Relaxed structures: HgGa4Sb4Te

Films of HgGa4Sb4Te with (11-20) faces were cut to different thicknesses. Each has the bulk's composition, and bare surfaces. Indices refer to the conventional cell of the ordered crystal (R3m). The in-plane lattice was held at the bulk's, and all atoms relaxed.

The (11-20) surface of HgGa4Sb4Te (R3m), 4.4 Å film, relaxed in HSE06:
20
Lattice="18.2565 0.0047 0 -1.0537 7.5163 0 0 0 15.1819" pbc="T T F"
Te 16.59 1.294 6.179
Sb 9.376 2.738 6.246
Sb 1.999 4.359 6.195
Sb 12.551 5.682 6.205
Sb 5.143 7.294 6.246
Ga 14.377 0.467 7.248
Hg -0.461 3.742 7.216
Ga 7.045 2.046 7.301
Ga 10.219 5.016 7.288
Ga 2.801 6.63 7.302
Ga 10.746 1.257 7.894
Ga 3.328 2.872 7.88
Ga 13.85 4.225 7.934
Ga 6.518 5.804 7.881
Hg -0.988 7.5 7.966
Sb 5.67 3.536 8.936
Sb 8.85 6.496 8.936
Sb 2.526 0.601 8.987
Sb 13.078 1.924 8.977
Te 16.063 5.052 9.003

The (11-20) surface of HgGa4Sb4Te (R3m), 4.4 Å film, relaxed in PBEsol:
20
Lattice="18.1582 0.0024 0 -1.049 7.4825 0 0 0 15.1819" pbc="T T F"
Te 16.515 1.272 6.194
Sb 9.32 2.736 6.244
Sb 1.98 4.357 6.194
Sb 12.475 5.674 6.203
Sb 5.107 7.262 6.248
Hg -0.457 3.681 7.206
Ga 14.301 0.471 7.267
Ga 7.01 2.031 7.314
Ga 10.168 4.994 7.305
Ga 2.787 6.601 7.327
Ga 10.693 1.253 7.877
Ga 3.311 2.86 7.855
Ga 13.776 4.212 7.915
Ga 6.486 5.772 7.868
Hg -0.982 7.423 7.976
Sb 5.631 3.521 8.934
Sb 8.796 6.477 8.938
Sb 2.505 0.615 8.988
Sb 13 1.933 8.979
Te 15.99 5.013 8.988

The (11-20) surface of HgGa4Sb4Te (R3m), 4.4 Å film, relaxed in r2SCAN:
20
Lattice="18.2694 0.0096 0 -1.0524 7.5073 0 0 0 15.1819" pbc="T T F"
Te 16.583 1.306 6.168
Sb 2.002 4.362 6.204
Sb 12.557 5.673 6.212
Sb 9.384 2.731 6.255
Sb 5.149 7.285 6.257
Ga 14.384 0.466 7.245
Hg -0.455 3.748 7.233
Ga 7.057 2.041 7.305
Ga 10.233 5.004 7.292
Ga 2.812 6.626 7.308
Ga 10.759 1.25 7.89
Ga 3.338 2.872 7.874
Ga 13.858 4.22 7.937
Ga 6.531 5.795 7.877
Hg -0.982 7.501 7.948
Sb 5.676 3.532 8.925
Sb 8.858 6.485 8.927
Sb 2.528 0.608 8.978
Sb 13.083 1.919 8.97
Te 16.057 5.06 9.014

The (11-20) surface of HgGa4Sb4Te (R3m), 6.5 Å film, relaxed in HSE06:
30
Lattice="18.2565 0.0047 0 -1.0537 7.5163 0 0 0 17.3639" pbc="T T F"
Te 16.725 1.081 6.191
Sb 2.256 4.15 6.249
Sb 9.556 2.564 6.263
Sb 12.691 5.542 6.253
Sb 5.303 7.126 6.279
Hg -0.361 3.626 6.809
Ga 14.331 0.497 6.934
Ga 7.056 2.063 6.956
Ga 10.185 5.036 6.952
Ga 2.79 6.63 6.972
Hg 17.944 0.17 8.682
Sb 2.451 0.613 8.682
Ga 10.373 1.665 8.682
Sb 13.049 2.019 8.682
Ga 3.017 3.277 8.682
Sb 5.699 3.552 8.682
Ga 13.506 4.688 8.682
Te 16.162 4.931 8.682
Ga 6.141 6.217 8.682
Sb 8.822 6.526 8.682
Ga 14.331 0.497 10.43
Ga 7.056 2.063 10.408
Ga 10.185 5.036 10.412
Ga 2.79 6.63 10.392
Hg -0.361 3.626 10.555
Sb 9.556 2.564 11.101
Sb 2.256 4.15 11.115
Sb 12.691 5.542 11.111
Sb 5.303 7.126 11.085
Te 16.725 1.081 11.173

The (11-20) surface of HgGa4Sb4Te (R3m), 6.5 Å film, relaxed in PBEsol:
30
Lattice="18.1582 0.0024 0 -1.049 7.4825 0 0 0 17.3639" pbc="T T F"
Te 16.64 1.06 6.209
Sb 9.515 2.544 6.263
Sb 2.251 4.131 6.258
Sb 12.629 5.515 6.256
Sb 5.27 7.089 6.282
Hg -0.343 3.57 6.86
Ga 14.245 0.494 6.961
Ga 7.028 2.045 6.976
Ga 10.137 5.006 6.975
Ga 2.768 6.6 7.001
Hg 17.823 0.179 8.682
Sb 2.42 0.628 8.682
Ga 10.299 1.671 8.682
Sb 12.967 2.034 8.682
Ga 3.001 3.282 8.682
Sb 5.671 3.543 8.682
Ga 13.429 4.696 8.682
Te 16.086 4.908 8.682
Ga 6.086 6.208 8.682
Sb 8.762 6.5 8.682
Ga 14.245 0.494 10.403
Ga 7.028 2.045 10.388
Ga 10.137 5.006 10.389
Ga 2.768 6.6 10.363
Hg -0.343 3.57 10.504
Sb 9.515 2.544 11.1
Sb 2.251 4.131 11.106
Sb 12.629 5.515 11.108
Sb 5.27 7.089 11.082
Te 16.64 1.06 11.155

The (11-20) surface of HgGa4Sb4Te (R3m), 6.5 Å film, relaxed in r2SCAN:
30
Lattice="18.2694 0.0096 0 -1.0524 7.5073 0 0 0 17.3639" pbc="T T F"
Te 16.719 1.087 6.184
Sb 9.563 2.562 6.265
Sb 2.269 4.144 6.256
Sb 12.69 5.54 6.253
Sb 5.309 7.12 6.282
Hg -0.342 3.618 6.844
Ga 14.332 0.5 6.933
Ga 7.068 2.06 6.957
Ga 10.191 5.031 6.952
Ga 2.801 6.62 6.977
Hg 17.957 0.2 8.682
Sb 2.459 0.612 8.682
Ga 10.379 1.664 8.682
Sb 13.054 2.019 8.682
Ga 3.038 3.272 8.682
Sb 5.714 3.546 8.682
Ga 13.502 4.687 8.682
Te 16.157 4.938 8.682
Ga 6.15 6.212 8.682
Sb 8.828 6.517 8.682
Ga 14.332 0.5 10.431
Ga 7.068 2.06 10.406
Ga 10.191 5.031 10.412
Ga 2.801 6.62 10.387
Hg -0.342 3.618 10.52
Sb 9.563 2.562 11.099
Sb 2.269 4.144 11.108
Sb 12.69 5.54 11.111
Sb 5.309 7.12 11.082
Te 16.719 1.087 11.18

The (11-20) surface of HgGa4Sb4Te (R3m), 8.7 Å film, relaxed in HSE06:
40
Lattice="18.2565 0.0047 0 -1.0537 7.5163 0 0 0 19.5458" pbc="T T F"
Te 16.683 1.146 6.053
Sb 2.244 4.132 6.216
Sb 12.691 5.541 6.204
Sb 5.338 7.122 6.249
Sb 9.533 2.572 6.26
Hg -0.354 3.635 6.901
Ga 14.383 0.447 7.018
Ga 7.074 2.019 7.083
Ga 10.24 4.991 7.054
Ga 2.877 6.558 7.054
Hg 18.085 0.091 8.288
Ga 13.606 4.577 8.524
Ga 10.463 1.578 8.568
Ga 3.036 3.154 8.569
Ga 6.237 6.116 8.562
Sb 2.528 0.518 8.728
Sb 13.116 1.943 8.777
Sb 5.701 3.495 8.779
Te 16.22 4.918 8.773
Sb 8.889 6.469 8.759
Te 16.746 1.16 10.773
Sb 9.416 2.711 10.787
Sb 2.001 4.276 10.818
Sb 12.589 5.701 10.769
Sb 5.174 7.253 10.766
Ga 14.133 0.818 11.022
Ga 6.764 2.358 10.984
Ga 9.936 5.336 10.978
Ga 2.509 6.912 10.977
Hg 17.558 3.849 11.258
Ga 10.766 1.232 12.492
Ga 3.404 2.8 12.492
Ga 13.856 4.205 12.528
Ga 6.547 5.777 12.463
Hg -0.881 7.393 12.645
Sb 2.771 0.374 13.33
Sb 13.218 1.783 13.342
Sb 5.865 3.364 13.297
Sb 9.006 6.33 13.286
Te 16.156 4.904 13.493

The (11-20) surface of HgGa4Sb4Te (R3m), 8.7 Å film, relaxed in PBEsol:
40
Lattice="18.1582 0.0024 0 -1.049 7.4825 0 0 0 19.5458" pbc="T T F"
Te 16.597 1.132 6.073
Sb 2.232 4.116 6.237
Sb 12.633 5.511 6.209
Sb 9.485 2.553 6.273
Sb 5.305 7.09 6.26
Hg -0.343 3.574 6.944
Ga 14.306 0.436 7.05
Ga 7.04 2.002 7.116
Ga 10.199 4.955 7.082
Ga 2.858 6.527 7.088
Hg 17.963 0.105 8.322
Ga 13.537 4.561 8.528
Ga 10.403 1.573 8.578
Ga 3.01 3.155 8.587
Ga 6.198 6.094 8.565
Sb 2.499 0.531 8.733
Sb 13.045 1.939 8.791
Sb 5.664 3.485 8.791
Te 16.146 4.898 8.784
Sb 8.84 6.44 8.762
Te 16.671 1.157 10.762
Sb 9.365 2.699 10.784
Sb 1.975 4.272 10.813
Sb 12.52 5.68 10.755
Sb 5.139 7.226 10.754
Ga 14.061 0.82 11.018
Ga 6.722 2.353 10.98
Ga 9.878 5.314 10.968
Ga 2.485 6.897 10.959
Hg 17.439 3.846 11.223
Ga 6.516 5.743 12.43
Ga 10.724 1.214 12.464
Ga 3.383 2.786 12.457
Ga 13.781 4.177 12.496
Hg -0.867 7.316 12.601
Sb 2.757 0.375 13.309
Sb 13.158 1.77 13.337
Sb 5.829 3.348 13.286
Sb 8.96 6.294 13.273
Te 16.072 4.874 13.473

The (11-20) surface of HgGa4Sb4Te (R3m), 8.7 Å film, relaxed in r2SCAN:
40
Lattice="18.2694 0.0096 0 -1.0524 7.5073 0 0 0 19.5458" pbc="T T F"
Te 16.671 1.167 6.038
Sb 2.249 4.123 6.229
Sb 12.698 5.534 6.21
Sb 9.538 2.568 6.268
Sb 5.347 7.111 6.257
Hg -0.343 3.639 6.946
Ga 14.387 0.448 7.012
Ga 7.082 2.015 7.082
Ga 10.25 4.983 7.053
Ga 2.889 6.546 7.055
Hg 18.109 0.108 8.256
Ga 13.61 4.574 8.532
Ga 10.469 1.577 8.575
Ga 3.047 3.15 8.579
Ga 6.248 6.107 8.569
Sb 2.537 0.516 8.72
Sb 13.12 1.941 8.769
Sb 5.71 3.488 8.776
Te 16.218 4.932 8.794
Sb 8.898 6.46 8.752
Te 16.745 1.178 10.751
Sb 9.424 2.706 10.794
Sb 2.011 4.27 10.826
Sb 12.594 5.694 10.777
Sb 5.184 7.242 10.77
Ga 14.136 0.82 11.013
Ga 6.774 2.353 10.977
Ga 9.943 5.33 10.971
Ga 2.52 6.903 10.967
Hg 17.583 3.862 11.29
Ga 10.776 1.23 12.493
Ga 3.415 2.792 12.491
Ga 13.86 4.201 12.534
Ga 6.556 5.768 12.463
Hg -0.869 7.393 12.6
Sb 2.776 0.37 13.317
Sb 13.224 1.78 13.336
Sb 5.873 3.357 13.288
Sb 9.011 6.322 13.278
Te 16.145 4.92 13.508
